Relaxed crystal structures

Re (P63/mmc), relaxed in PBE:
{"group": "P6_3/mmc", "cell": {"a": 2.775, "c": 4.484}, "sites": [["Re", "2c", "1/3", "2/3", 0.25]]}

YRe2 (P63/mmc), relaxed in PBE:
{"group": "P6_3/mmc", "cell": {"a": 5.426, "c": 8.831}, "sites": [["Y", "4f", "1/3", "2/3", 0.0624], ["Re", "2a", 0, 0, 0], ["Re", "6h", 0.8294, 0.6588, 0.25]]}

HfRe2 (P63/mmc), relaxed in PBE:
{"group": "P6_3/mmc", "cell": {"a": 5.274, "c": 8.643}, "sites": [["Hf", "4f", "1/3", "2/3", 0.0616], ["Re", "2a", 0, 0, 0], ["Re", "6h", 0.8281, 0.6562, 0.25]]}

LaRe4Si2 (Cmmm), relaxed in PBE:
{"group": "Cmmm", "cell": {"a": 4.203, "b": 14.06, "c": 4.168}, "sites": [["La", "2a", 0, 0, 0], ["Si", "4j", 0, 0.4096, 0.5], ["Re", "4i", 0, 0.3024, 0], ["Re", "4j", 0, 0.1921, 0.5]]}

YZrRe4 (P-3m1), relaxed in PBE:
{"group": "P-3m1", "cell": {"a": 5.354, "c": 8.78}, "sites": [["Y", "2d", "1/3", "2/3", 0.0618], ["Zr", "2d", "1/3", "2/3", 0.4375], ["Re", "1a", 0, 0, 0], ["Re", "1b", 0, 0, 0.5], ["Re", "6i", 0.8291, 0.6582, 0.2559]]}

LaZrRe4 (P-3m1), relaxed in PBE:
{"group": "P-3m1", "cell": {"a": 5.369, "c": 9.025}, "sites": [["La", "2d", "1/3", "2/3", 0.055], ["Zr", "2d", "1/3", "2/3", 0.4352], ["Re", "1a", 0, 0, 0], ["Re", "1b", 0, 0, 0.5], ["Re", "6i", 0.8298, 0.6596, 0.2654]]}

ScRe2 (P63/mmc), relaxed in PBE:
{"group": "P6_3/mmc", "cell": {"a": 5.288, "c": 8.599}, "sites": [["Sc", "4f", "1/3", "2/3", 0.0621], ["Re", "2a", 0, 0, 0], ["Re", "6h", 0.8284, 0.6568, 0.25]]}

YRe4Si2 (Cmmm), relaxed in PBE:
{"group": "Cmmm", "cell": {"a": 4.108, "b": 14.006, "c": 4.067}, "sites": [["Y", "2a", 0, 0, 0], ["Si", "4j", 0, 0.4136, 0.5], ["Re", "4i", 0, 0.3058, 0], ["Re", "4j", 0, 0.1866, 0.5]]}

CeZrRe4 (P-3m1), relaxed in PBE:
{"group": "P-3m1", "cell": {"a": 5.315, "c": 8.988}, "sites": [["Ce", "2d", "1/3", "2/3", 0.0534], ["Zr", "2d", "1/3", "2/3", 0.4346], ["Re", "1a", 0, 0, 0], ["Re", "1b", 0, 0, 0.5], ["Re", "6i", 0.8298, 0.6596, 0.2614]]}

LaRe3B2 (P6/mmm), relaxed in PBE:
{"group": "P6/mmm", "cell": {"a": 5.663, "c": 3.126}, "sites": [["La", "1a", 0, 0, 0], ["B", "2c", "1/3", "2/3", 0], ["Re", "3g", 0.5, 0, 0.5]]}

CeHfRe4 (P-3m1), relaxed in PBE:
{"group": "P-3m1", "cell": {"a": 5.301, "c": 8.981}, "sites": [["Ce", "2d", "1/3", "2/3", 0.0534], ["Hf", "2d", "1/3", "2/3", 0.4353], ["Re", "1a", 0, 0, 0], ["Re", "1b", 0, 0, 0.5], ["Re", "6i", 0.8295, 0.659, 0.2624]]}

CeZrRe3Ru (P-3m1), relaxed in PBE:
{"group": "P-3m1", "cell": {"a": 5.211, "c": 9.235}, "sites": [["Ce", "2d", "1/3", "2/3", 0.056], ["Zr", "2d", "1/3", "2/3", 0.4349], ["Ru", "1a", 0, 0, 0], ["Ru", "1b", 0, 0, 0.5], ["Re", "6i", 0.8307, 0.6614, 0.2606]]}

CeZrRe3Os (P-3m1), relaxed in PBE:
{"group": "P-3m1", "cell": {"a": 5.241, "c": 9.16}, "sites": [["Ce", "2d", "1/3", "2/3", 0.0551], ["Zr", "2d", "1/3", "2/3", 0.4363], ["Os", "1a", 0, 0, 0], ["Os", "1b", 0, 0, 0.5], ["Re", "6i", 0.8302, 0.6604, 0.2599]]}

CeZrRe4 (P63mc), relaxed in PBE:
{"group": "P6_3mc", "cell": {"a": 5.368, "c": 8.855}, "sites": [["Ce", "2b", "1/3", "2/3", 0.06], ["Zr", "2b", "1/3", "2/3", 0.4368], ["Re", "2a", 0, 0, 0.0034], ["Re", "6c", 0.8295, 0.659, 0.2513]]}
